Relaxed structures from a DFT study of interstitial H in C (Fd-3m)

They can include metastable forms and reference structures, such as a clean host or a free molecule. Learned potentials proposed many of the starting structures, and made any amorphous part.

A periodic cell (C256H, charge +1), relaxed in r2SCAN:
257
Lattice="-7.1195 7.1195 7.1195 7.1195 -7.1195 7.1195 7.1195 7.1195 -7.1195" pbc="T T T"
C 6.228 6.232 -6.225
C 7.12 5.342 -5.337
C 5.338 7.122 -5.337
C 6.231 4.454 -4.447
C 4.449 6.232 -4.447
C 3.56 3.563 -3.559
C 7.12 3.562 -3.557
C 5.339 5.342 -3.558
C 3.559 7.121 -3.557
C 2.669 2.67 -2.669
C 6.23 2.672 -2.667
C 9.789 2.672 -2.667
C 4.45 4.452 -2.667
C 8.009 4.452 -2.668
C 2.67 6.231 -2.668
C 6.229 6.232 -2.668
C 4.449 8.012 -2.668
C 2.668 9.789 -2.667
C 3.558 1.78 -1.779
C 7.118 1.782 -1.778
C 10.677 1.783 -1.777
C 1.778 3.56 -1.78
C 5.339 3.561 -1.778
C 8.898 3.563 -1.777
C 3.559 5.341 -1.778
C 7.119 5.342 -1.779
C 1.78 7.12 -1.778
C 5.34 7.121 -1.778
C 3.56 8.9 -1.778
C 1.779 10.671 -1.769
C 2.669 0.891 -0.887
C 6.228 0.891 -0.889
C 9.787 0.892 -0.888
C 13.345 0.891 -0.885
C 0.889 2.67 -0.889
C 4.448 2.671 -0.889
C 8.008 2.672 -0.887
C 2.669 4.45 -0.889
C 6.229 4.452 -0.887
C 0.89 6.23 -0.889
C 4.449 6.231 -0.887
C 2.67 8.01 -0.888
C 0.889 9.785 -0.883
C 0.887 13.348 -0.883
C -0.002 0.002 0.005
C 3.558 0 0.002
C 7.118 0.002 0.001
C 10.675 0.003 0.005
C 1.778 1.781 0.002
C 5.337 1.779 0
C 8.897 1.781 0.002
C -0.001 3.561 0.001
C 3.557 3.56 0
C 7.116 3.56 0.003
C 1.779 5.34 0.001
C 5.338 5.339 0.002
C 0.002 7.12 0.001
C 3.559 7.12 0.002
C 1.78 8.898 0.004
C 0.001 10.679 0.006
C 2.669 -0.889 0.892
C 6.228 -0.888 0.89
C 9.787 -0.887 0.893
C 0.888 0.891 0.892
C 4.447 0.889 0.891
C 8.008 0.891 0.891
C 11.567 0.892 0.893
C -0.892 2.672 0.891
C 2.667 2.67 0.891
C 6.225 2.667 0.892
C 9.788 2.67 0.892
C 4.444 4.448 0.892
C 8.007 4.446 0.902
C 0.889 4.451 0.89
C -0.888 6.231 0.89
C 2.668 6.231 0.891
C 6.224 6.229 0.901
C 0.89 8.01 0.892
C 4.448 8.011 0.892
C -0.886 9.793 0.893
C 2.67 9.79 0.892
C 0.89 11.57 0.894
C 3.559 -1.78 1.781
C 7.118 -1.777 1.781
C 10.679 -1.776 1.783
C 1.778 0 1.781
C 5.338 0 1.78
C 8.898 0.002 1.782
C -0.002 1.782 1.781
C 3.554 1.776 1.78
C 7.117 1.778 1.781
C 10.678 1.782 1.782
C 5.321 3.544 1.782
C -1.781 3.563 1.781
C 1.777 3.561 1.78
C 8.897 3.557 1.784
C 0 5.341 1.78
C 3.555 5.34 1.781
C 7.068 5.285 1.803
C -1.775 7.123 1.779
C 1.779 7.121 1.781
C 5.335 7.118 1.784
C 0.002 8.901 1.782
C 3.559 8.9 1.782
C -1.775 10.686 1.781
C 1.78 10.68 1.783
C 2.67 -2.669 2.671
C 6.229 -2.668 2.67
C 9.79 -2.665 2.672
C 0.889 -0.888 2.671
C 4.449 -0.89 2.67
C 8.009 -0.888 2.671
C -0.892 0.893 2.671
C 2.666 0.889 2.67
C 6.228 0.888 2.67
C 9.789 0.891 2.672
C -2.672 2.672 2.671
C 0.888 2.672 2.67
C 4.439 2.662 2.671
C 8.006 2.665 2.674
C 6.192 4.414 2.687
C -0.891 4.452 2.67
C 2.666 4.451 2.67
C 9.784 4.45 2.667
C -2.666 6.233 2.67
C 0.889 6.232 2.67
C 4.442 6.228 2.675
C -0.888 8.012 2.671
C 2.668 8.011 2.672
C 6.229 8.002 2.669
C -2.661 9.801 2.671
C 0.89 9.791 2.673
C 7.863 6.082 2.833
C 3.56 -3.559 3.562
C 7.119 -3.557 3.561
C 1.78 -1.779 3.561
C 5.34 -1.779 3.56
C 8.899 -1.778 3.561
C -0.001 0.002 3.56
C 3.559 0 3.558
C 7.12 0 3.56
C -1.782 1.783 3.561
C 1.778 1.782 3.558
C 5.337 1.776 3.559
C 8.899 1.779 3.563
C 7.109 3.543 3.57
C -3.561 3.562 3.562
C -0.001 3.563 3.559
C 3.553 3.559 3.559
C -1.779 5.342 3.561
C 1.777 5.344 3.559
C 5.319 5.331 3.572
C 8.896 5.317 3.585
C -3.557 7.119 3.558
C 0 7.122 3.561
C 3.556 7.121 3.563
C 7.085 7.108 3.6
C -1.778 8.903 3.561
C 1.779 8.902 3.562
C 4.45 -2.67 4.45
C 2.67 -0.889 4.448
C 6.232 -0.89 4.447
C 0.889 0.893 4.448
C 4.451 0.89 4.446
C -0.892 2.673 4.449
C 2.667 2.674 4.445
C 0.888 4.456 4.446
C 6.23 -4.449 4.45
C 8.01 -2.668 4.451
C 8.01 0.889 4.452
C 6.224 2.661 4.457
C 4.438 4.446 4.457
C 7.997 4.428 4.475
C -2.671 4.452 4.45
C -4.454 6.233 4.454
C -0.891 6.233 4.45
C 2.666 6.233 4.451
C 6.199 6.218 4.482
C -2.67 8.012 4.451
C 0.889 8.012 4.452
C 4.446 8.01 4.453
C 7.117 -5.339 5.342
C 5.339 -3.559 5.341
C 3.561 -1.777 5.339
C 7.12 -1.779 5.34
C 1.782 0.005 5.335
C 5.346 0.001 5.334
C 0 1.785 5.337
C 3.564 1.786 5.33
C 7.12 1.777 5.343
C -1.781 3.562 5.341
C 1.779 3.571 5.331
C 5.337 3.559 5.343
C -3.561 5.34 5.341
C -0.001 5.343 5.34
C 3.553 5.343 5.344
C -5.342 7.119 5.346
C -1.781 7.121 5.34
C 1.777 7.123 5.342
C 7.111 5.333 5.357
C 5.326 7.121 5.354
C 4.448 -4.448 6.231
C 2.669 -2.667 6.233
C 6.23 -2.669 6.23
C 0.892 -0.886 6.227
C 4.462 -0.888 6.218
C -0.89 0.894 6.23
C 2.679 0.902 6.212
C 6.233 0.89 6.229
C -2.67 2.671 6.231
C 0.89 2.689 6.214
C 4.451 2.673 6.229
C -4.451 4.45 6.234
C 6.225 4.447 6.24
C -0.892 4.454 6.229
C 2.667 4.457 6.229
C -2.672 6.231 6.23
C 0.888 6.233 6.231
C 4.441 6.231 6.239
C 5.337 -5.337 7.123
C 3.558 -3.557 7.122
C 1.777 -1.77 7.122
C 5.343 -1.778 7.118
C 0.009 0.004 7.116
C 3.589 0.014 7.091
C -1.78 1.781 7.122
C 1.795 1.819 7.084
C 5.348 1.786 7.117
C -3.56 3.56 7.122
C 0 3.566 7.118
C 3.564 3.571 7.117
C -5.34 5.34 7.124
C -1.781 5.341 7.12
C 1.778 5.344 7.121
C 5.337 5.343 7.126
C 4.45 -2.667 8.009
C 2.708 -0.876 7.978
C 0.911 0.947 7.96
C 4.465 0.899 8.003
C -0.889 2.673 8.008
C 2.678 2.689 8.002
C -2.67 4.451 8.01
C 0.889 4.455 8.009
C 4.451 4.456 8.012
C 1.941 0.151 8.755
C 3.564 -1.772 8.901
C 0.01 1.787 8.899
C 3.583 1.805 8.889
C -1.779 3.561 8.901
C 1.782 3.568 8.898
H 1.018 -0.444 9.03
C 2.693 0.915 9.789
C -2.669 2.67 9.79
C 0.891 2.676 9.789
C -1.779 1.78 10.681
C 1.775 1.782 10.676
C 0.889 0.885 11.576

A periodic cell (C256H, net moment 1 μB), relaxed in r2SCAN:
257
Lattice="-7.1195 7.1195 7.1195 7.1195 -7.1195 7.1195 7.1195 7.1195 -7.1195" pbc="T T T"
C 7.116 7.119 -7.116
C 6.228 6.232 -6.226
C 7.122 5.343 -5.336
C 5.338 7.122 -5.337
C 6.236 4.457 -4.448
C 4.449 6.232 -4.447
C 3.563 3.564 -3.561
C 7.121 3.562 -3.557
C 5.341 5.343 -3.557
C 3.56 7.12 -3.557
C 6.23 2.672 -2.668
C 9.788 2.671 -2.667
C 4.45 4.452 -2.668
C 8.01 4.452 -2.667
C 2.671 6.229 -2.668
C 6.23 6.231 -2.667
C 4.45 8.01 -2.667
C 2.667 9.785 -2.665
C 7.118 1.782 -1.778
C 10.676 1.782 -1.777
C 5.34 3.561 -1.778
C 8.899 3.563 -1.776
C 3.561 5.339 -1.778
C 7.121 5.342 -1.777
C 1.781 7.117 -1.779
C 5.342 7.12 -1.776
C 3.56 8.897 -1.777
C 1.775 10.657 -1.757
C 6.226 0.89 -0.891
C 9.785 0.892 -0.887
C 13.343 0.888 -0.885
C 4.447 2.669 -0.891
C 8.008 2.673 -0.886
C 2.669 4.447 -0.891
C 6.23 4.452 -0.886
C 0.891 6.227 -0.89
C 4.452 6.229 -0.886
C 2.671 8.007 -0.887
C 0.89 9.776 -0.876
C 2.667 11.565 -0.885
C 0.884 13.345 -0.883
C 7.116 0 -0.001
C 10.671 0.001 0.008
C 1.777 1.778 -0.002
C 5.336 1.778 -0.001
C 8.896 1.782 0.002
C 3.556 3.558 -0.001
C 7.118 3.563 0.006
C 1.779 5.338 -0.001
C 5.342 5.339 0.006
C 0.002 7.117 0
C 3.561 7.118 0.002
C 1.78 8.892 0.008
C 0.001 10.676 0.008
C 1.779 12.457 0.004
C 2.668 -0.892 0.89
C 9.785 -0.887 0.894
C 0.887 0.89 0.89
C 4.446 0.887 0.888
C 8.007 0.89 0.891
C 11.565 0.892 0.893
C 2.666 2.667 0.888
C 6.224 2.666 0.892
C 9.786 2.672 0.893
C 0.888 4.448 0.888
C 4.444 4.445 0.892
C 8.006 4.454 0.907
C -0.888 6.23 0.888
C 2.669 6.228 0.891
C 6.233 6.227 0.907
C 0.891 8.006 0.894
C 4.451 8.007 0.893
C -0.884 9.793 0.893
C 2.671 9.787 0.893
C 0.891 11.569 0.894
C 7.118 -1.78 1.779
C 10.678 -1.776 1.782
C 1.777 -0.001 1.78
C 5.338 -0.002 1.778
C 8.897 0 1.782
C -0.003 1.781 1.78
C 3.551 1.773 1.779
C 7.116 1.777 1.78
C 10.676 1.782 1.782
C 5.316 3.537 1.784
C 1.776 3.559 1.778
C 8.894 3.56 1.785
C -0.001 5.34 1.779
C 3.555 5.337 1.78
C 7.068 5.289 1.816
C -1.775 7.124 1.776
C 1.779 7.118 1.782
C 5.338 7.115 1.785
C 0.002 8.9 1.782
C 3.561 8.897 1.782
C -1.768 10.692 1.782
C 1.781 10.678 1.783
C 2.671 -2.671 2.671
C 9.79 -2.667 2.67
C 0.89 -0.889 2.671
C 4.449 -0.892 2.668
C 8.009 -0.89 2.669
C -0.892 0.892 2.671
C 2.665 0.887 2.668
C 6.228 0.886 2.668
C 9.788 0.89 2.672
C 0.886 2.671 2.668
C 4.435 2.657 2.669
C 8.004 2.664 2.675
C 11.564 2.673 2.671
C 2.665 4.449 2.668
C 6.185 4.407 2.679
C -0.893 4.452 2.668
C 9.771 4.454 2.673
C 0.888 6.231 2.669
C 4.442 6.225 2.675
C -0.888 8.012 2.67
C 2.669 8.009 2.672
C 6.233 7.993 2.673
C -2.649 9.812 2.667
C 0.891 9.79 2.673
C 4.452 9.786 2.671
C 7.801 6.022 2.878
C 3.561 -3.561 3.56
C 1.78 -1.78 3.56
C 5.341 -1.782 3.557
C 8.9 -1.78 3.56
C -0.001 0.002 3.56
C 3.559 -0.002 3.557
C 7.122 -0.003 3.557
C -1.783 1.782 3.56
C 1.777 1.78 3.557
C 5.335 1.772 3.558
C 8.898 1.777 3.562
C 7.106 3.537 3.573
C -0.003 3.562 3.557
C 3.551 3.556 3.558
C 10.673 3.563 3.56
C -1.783 5.342 3.558
C 1.776 5.343 3.557
C 5.315 5.327 3.573
C 8.863 5.289 3.611
C -0.001 7.121 3.56
C 3.555 7.119 3.562
C 7.068 7.084 3.611
C -1.777 8.904 3.559
C 1.779 8.901 3.562
C 5.342 8.894 3.56
C 4.45 -2.672 4.448
C 8.01 -2.672 4.448
C 2.671 -0.89 4.447
C 6.236 -0.891 4.443
C 0.889 0.892 4.447
C 4.452 0.888 4.443
C -0.893 2.672 4.448
C 2.666 2.673 4.443
C -2.675 4.452 4.448
C 0.887 4.457 4.443
C -0.893 6.231 4.448
C -2.674 8.01 4.445
C 8.01 0.886 4.451
C 6.223 2.657 4.455
C 4.436 4.444 4.455
C 8 4.407 4.493
C 2.665 6.232 4.451
C 6.185 6.221 4.493
C 0.888 8.011 4.451
C 4.444 8.008 4.455
C 5.34 -3.561 5.339
C 8.899 -3.563 5.336
C 3.563 -1.778 5.336
C 7.121 -1.782 5.338
C 1.783 0.004 5.334
C 5.351 -0.002 5.327
C 0 1.785 5.336
C 3.564 1.785 5.327
C 7.121 1.772 5.344
C -1.783 3.561 5.339
C 1.777 3.573 5.327
C 5.336 3.557 5.343
C -3.566 5.339 5.337
C -0.003 5.343 5.338
C 3.551 5.342 5.344
C -1.784 7.12 5.336
C 1.776 7.122 5.341
C -3.563 8.897 5.336
C 7.106 5.327 5.363
C 5.316 7.116 5.363
C 8.008 -4.453 6.227
C 4.447 -4.448 6.231
C 2.669 -2.665 6.233
C 6.23 -2.672 6.228
C 0.893 -0.885 6.23
C 4.471 -0.886 6.208
C -0.886 0.89 6.233
C 2.681 0.903 6.207
C 6.236 0.888 6.227
C -2.669 2.669 6.231
C 0.892 2.692 6.208
C 4.451 2.673 6.227
C 6.223 4.444 6.243
C -0.893 4.452 6.228
C 2.666 4.457 6.227
C -2.675 6.229 6.227
C 0.886 6.232 6.229
C 4.435 6.231 6.243
C -4.453 8.007 6.228
C 5.336 -5.338 7.122
C 3.557 -3.556 7.122
C 7.118 -3.561 7.118
C 1.781 -1.763 7.124
C 5.343 -1.778 7.115
C 0.016 0.003 7.124
C 3.602 0.008 7.077
C -1.777 1.778 7.122
C 1.787 1.823 7.077
C 5.351 1.785 7.115
C -3.559 3.558 7.122
C 0 3.564 7.115
C 3.564 3.572 7.115
C -1.783 5.339 7.118
C 1.777 5.343 7.12
C 5.335 5.342 7.127
C -3.563 7.118 7.118
C 6.226 -4.448 8.01
C 4.445 -2.664 8.01
C 2.719 -0.855 7.959
C 0.924 0.94 7.959
C 4.472 0.903 7.997
C -0.886 2.667 8.01
C 2.681 2.693 7.997
C -2.669 4.447 8.01
C 0.889 4.453 8.008
C 4.452 4.457 8.012
C -0.892 6.229 8.008
C 1.986 0.207 8.692
C 5.335 -3.556 8.899
C 3.554 -1.763 8.897
C 0.016 1.775 8.897
C 3.602 1.823 8.891
C -1.777 3.557 8.899
C 1.783 3.566 8.895
C -3.56 5.338 8.899
H 1.334 -0.445 9.345
C 4.449 -0.886 9.785
C 2.719 0.94 9.755
C 0.893 2.67 9.785
C -0.889 4.448 9.788
C 3.554 0.003 10.663
C 1.781 1.775 10.663
C 0.001 3.558 10.677
C 2.652 -0.893 11.565
C 0.886 0.873 11.565
C -0.889 2.666 11.568
C 2.669 2.667 11.564
C 1.774 -0.004 12.46
C -0.001 1.775 12.456

A periodic cell (C256H, charge -1), relaxed in r2SCAN:
257
Lattice="-7.1195 7.1195 7.1195 7.1195 -7.1195 7.1195 7.1195 7.1195 -7.1195" pbc="T T T"
C 7.123 5.348 -5.341
C 8.004 6.232 -4.457
C 6.219 8.011 -4.458
C 6.234 4.463 -4.444
C 7.122 3.563 -3.556
C 5.336 5.348 -3.555
C 8.894 5.335 -3.572
C 7.103 7.123 -3.575
C 5.335 8.903 -3.563
C 3.564 3.588 -3.531
C 2.671 2.677 -2.664
C 6.234 2.675 -2.656
C 8.006 4.447 -2.672
C 4.446 4.466 -2.653
C 2.666 6.234 -2.665
C 6.22 6.232 -2.673
C 4.446 8.013 -2.67
C 3.559 1.783 -1.776
C 7.123 1.778 -1.771
C 8.894 3.547 -1.784
C 1.777 3.563 -1.777
C 5.336 3.564 -1.771
C 3.558 5.349 -1.77
C 7.106 5.335 -1.784
C 1.776 7.122 -1.776
C 5.335 7.123 -1.779
C 3.558 8.902 -1.78
C 1.781 10.682 -1.781
C 2.67 0.893 -0.89
C 6.229 0.888 -0.885
C 9.793 0.887 -0.885
C 4.446 2.671 -0.885
C 8.004 2.662 -0.887
C 11.568 2.667 -0.892
C 6.22 4.446 -0.887
C 9.775 4.426 -0.903
C 2.666 4.454 -0.885
C 0.885 6.234 -0.885
C 4.446 6.234 -0.885
C 7.985 6.216 -0.903
C 2.668 8.012 -0.888
C 6.226 8.009 -0.892
C 0.894 9.796 -0.887
C 3.561 0.002 0.001
C 7.12 -0.002 0.004
C 10.68 0 0.003
C 1.778 1.783 0
C 5.334 1.776 0.004
C 8.898 1.777 0.004
C 7.103 3.544 0.004
C 3.556 3.561 0.004
C 10.673 3.554 -0.005
C 1.776 5.343 0.003
C 5.335 5.34 0.004
C 8.853 5.294 -0.003
C -0.005 7.126 0.007
C 3.559 7.122 0.003
C 7.113 7.114 -0.005
C 1.782 8.902 0.001
C 0.027 10.708 0.006
C 2.673 -0.885 0.888
C 6.23 -0.892 0.892
C 9.789 -0.89 0.893
C 13.349 -0.886 0.888
C 0.888 0.893 0.888
C 4.447 0.889 0.891
C 8.007 0.888 0.894
C 11.567 0.891 0.889
C 2.667 2.672 0.892
C 6.219 2.661 0.892
C 9.786 2.667 0.89
C 4.446 4.449 0.894
C 7.981 4.422 0.885
C 0.885 4.455 0.892
C 2.668 6.231 0.893
C 6.226 6.227 0.89
C 0.895 8.015 0.896
C 4.449 8.008 0.889
C -0.845 9.835 0.895
C 2.673 9.79 0.888
C 0.905 11.586 0.888
C 10.679 -1.777 1.783
C 1.779 0.003 1.777
C 5.338 -0.002 1.781
C 8.897 0 1.783
C 12.454 0.004 1.776
C -0.005 1.783 1.777
C 3.556 1.78 1.781
C 7.115 1.776 1.784
C 10.676 1.781 1.78
C 1.776 3.562 1.781
C 5.335 3.557 1.784
C 8.892 3.556 1.779
C -0.006 5.349 1.78
C 3.558 5.339 1.783
C 7.114 5.334 1.779
C 1.782 7.12 1.783
C 5.339 7.118 1.78
C -1.73 7.171 1.832
C 0.023 8.913 1.794
C 3.562 8.895 1.776
C -1.767 10.704 1.794
C 1.787 10.684 1.778
C 9.791 -2.665 2.677
C 4.448 -0.892 2.668
C 8.006 -0.89 2.674
C 11.566 -0.886 2.671
C 2.666 0.89 2.668
C 6.226 0.888 2.674
C 9.786 0.891 2.672
C 0.887 2.672 2.668
C 4.446 2.667 2.674
C 8.006 2.668 2.673
C 2.669 4.448 2.674
C 6.226 4.448 2.673
C -0.893 4.456 2.668
C 0.894 6.232 2.677
C 4.45 6.228 2.672
C -0.845 8.014 2.716
C 2.673 8.007 2.671
C -2.666 9.835 2.716
C 0.902 9.795 2.676
C 4.45 9.78 2.661
C 2.671 11.565 2.662
C 3.562 10.664 3.545
C 5.336 -1.786 3.556
C 8.897 -1.777 3.563
C 3.553 -0.005 3.555
C 7.113 -0.001 3.565
C 10.676 0.003 3.562
C 1.773 1.778 3.556
C 5.335 1.776 3.565
C 8.895 1.78 3.563
C -0.003 3.563 3.559
C 3.558 3.555 3.565
C 7.117 3.559 3.563
C -1.781 5.349 3.555
C 1.781 5.338 3.563
C 5.339 5.337 3.563
C -3.555 7.126 3.557
C 0.027 7.125 3.588
C 3.562 7.117 3.562
C -1.767 8.913 3.585
C 1.787 8.897 3.565
C 5.342 8.896 3.557
C 4.443 -2.697 4.423
C 2.655 -0.903 4.427
C 0.861 0.885 4.423
C -0.893 2.672 4.448
C 9.788 2.674 4.448
C -2.669 4.455 4.446
C 8.01 4.452 4.448
C -4.447 6.234 4.446
C 6.232 6.23 4.448
C 4.452 8.007 4.449
C 2.671 9.781 4.446
C 8.006 -2.668 4.452
C 6.22 -0.889 4.456
C 4.443 0.884 4.454
C 8.004 0.892 4.456
C 2.669 2.662 4.456
C 6.226 2.668 4.456
C 0.891 4.448 4.452
C 4.45 4.446 4.456
C -0.884 6.232 4.455
C 2.673 6.227 4.454
C -2.665 8.015 4.456
C 0.905 8.007 4.467
C 5.336 -3.564 5.334
C 3.554 -1.825 5.295
C 7.113 -1.777 5.343
C 1.733 -0.004 5.295
C -0.005 1.778 5.334
C 7.113 1.78 5.349
C -1.781 3.562 5.337
C 1.781 3.554 5.343
C 5.338 3.555 5.349
C -3.558 5.343 5.337
C 0.002 5.338 5.343
C 3.561 5.337 5.344
C 7.121 5.342 5.339
C -5.337 7.122 5.337
C -1.778 7.121 5.343
C 1.788 7.119 5.35
C 5.341 7.119 5.339
C 3.562 8.896 5.34
C 5.318 -0.004 5.35
C 3.555 1.76 5.35
C 6.23 -6.228 6.228
C 8.006 -4.446 6.23
C 6.22 -2.664 6.231
C 4.397 -0.94 6.179
C 2.618 0.839 6.18
C -2.67 2.672 6.228
C 0.894 2.662 6.231
C -0.888 4.448 6.23
C 2.673 4.446 6.234
C -4.447 4.454 6.228
C 6.235 4.455 6.233
C -6.227 6.234 6.228
C -2.668 6.231 6.23
C 0.893 6.227 6.234
C 4.451 6.229 6.231
C 6.219 0.894 6.251
C 4.453 2.66 6.251
C 3.333 -0.225 6.895
C 7.12 -7.116 7.118
C 5.338 -5.338 7.118
C 7.113 -3.555 7.119
C 5.318 -1.77 7.116
C -1.78 1.78 7.118
C 1.789 1.76 7.116
C -3.558 3.561 7.118
C 0.004 3.555 7.119
C 3.565 3.557 7.126
C -5.331 5.349 7.119
C -1.778 5.339 7.12
C 1.782 5.337 7.123
C 5.341 5.343 7.121
C 5.39 1.831 7.172
H 4.004 0.446 7.565
C 6.226 -4.446 8.008
C 4.443 -2.666 8.004
C 2.618 -0.94 7.959
C 6.219 -0.869 8.014
C 0.893 0.884 8.004
C -0.887 2.667 8.008
C 2.689 2.66 8.014
C -2.668 4.449 8.008
C 0.894 4.446 8.012
C 4.454 4.456 8.016
C 4.674 1.116 8.236
C 5.335 -3.555 8.896
C 3.555 -1.77 8.88
C 1.789 -0.004 8.88
C 0.004 1.776 8.896
C -1.778 3.556 8.896
C 1.788 3.555 8.9
C -3.558 5.34 8.897
C 0.001 5.337 8.9
C 3.61 1.831 8.951
C 4.447 -4.446 9.787
C 2.669 -2.664 9.782
C 0.894 -0.889 9.782
C 4.453 -0.869 9.78
C -0.887 0.888 9.787
C 2.689 0.894 9.78
C 0.895 2.668 9.788
C -0.889 4.448 9.788
C 3.558 -3.555 10.675
C 1.781 -1.777 10.674
C 0.004 -0.001 10.675
C 1.788 1.78 10.675
C 0.002 3.559 10.678
C 0.894 0.892 11.566
C -0.889 2.668 11.568
C 0.001 1.78 12.457
